Crystal record: AgAuS (C2/c)

This crystal was built from AgAuS (P21/m; itself a constructed crystal) by rearranging the Ag and Au atoms into a pattern of space group P-1.

Method
We optimised the atoms and lattice with plane-wave r2SCAN+D3(BJ) in VASP, keeping the symmetry. For comparison we relaxed it with the hybrid HSE06+D3 (VASP).

Computing times, on virtual CPUs of a shared Intel Xeon server
Method | k-points | One run
r2SCAN+D3(BJ) (VASP) | 5×4×4 | not given
r2SCAN+D3(BJ) (GPAW) | 5×4×4 | 7.4 min on 8 CPUs
r2SCAN+D4 (VASP) | 5×4×4 | not given
TASK (VASP) | 5×4×4 | not given
HSE06+D3 (VASP) | 3×3×3 | not given
r2SCAN50 (VASP) | 3×3×3 | not given
One run is the wall time to compute the 12-atom cell from scratch, at fixed geometry with those k-points, plus any analysis of its bands, orbitals and charges, which differs between methods. Semilocal runs correct the energies, forces and stresses of HSE06+D3 (VASP) and r2SCAN50 (VASP) for a coarse k-mesh, and a single run's time leaves them out.

The cell's proportions changed by 62% as it relaxed. The formation energy's elemental references include the S8 molecule. HSE06+D3 (VASP): In tests on layered crystals, this functional mostly had a layer's own lattice within 1%, but put the layers 2 to 3% too far apart. The HSE06+D3 k-mesh is coarse, which can put its gap about 0.05 eV off.

Properties
Method | Band gap (eV) | Formation energy (eV/atom) | Volume per atom (Å³) | Harmonic-mean electron mass (m_e)
r2SCAN+D3(BJ) | 0.49 | −0.084 | 22.06 | 0.126
HSE06+D3 | 1.23 | n/a | 22.89 | n/a

In r2SCAN+D3(BJ) the gap is indirect; the valence edge is mainly Au d and Ag d; the conduction edge is mainly Au p and Ag p. r2SCAN50 typically makes a semiconductor's gap 2.2 eV too wide. The hybrid r2SCAN50 in the program VASP disagrees on the band gap, giving 3.02 eV. PBEsol+D3(BJ) in the program GPAW disagrees on the band gap, giving 0.16 eV.

Stability
At 0 K, the machine-learned potential PET-OMat-S+D3(BJ) finds no imaginary vibration in a supercell of 24 atoms. In r2SCAN+D3(BJ) another ordering, of space group P1, lies 24 meV/atom lower.

Structure
The crystal is monoclinic (C2/c). Its primitive cell in POSCAR format:
AgAuS
1.0
-4.7563 -0.3188 5.8992
4.5021 6.1005 -0.1992
-3.5374 5.4667 0.0852
S Ag Au
4 4 4
Direct
0.2817 0.6713 0.0644
0.2643 0.1539 0.5644
0.7183 0.8287 0.4356
0.7357 0.3461 0.9356
0 0.25 0.25
0.4989 0.4989 0
0.5011 0.0011 0.5
0.5 0.25 0.75
0 0.75 0.75
0.0091 0.0091 0
0.9909 0.4909 0.5
0.5 0.75 0.25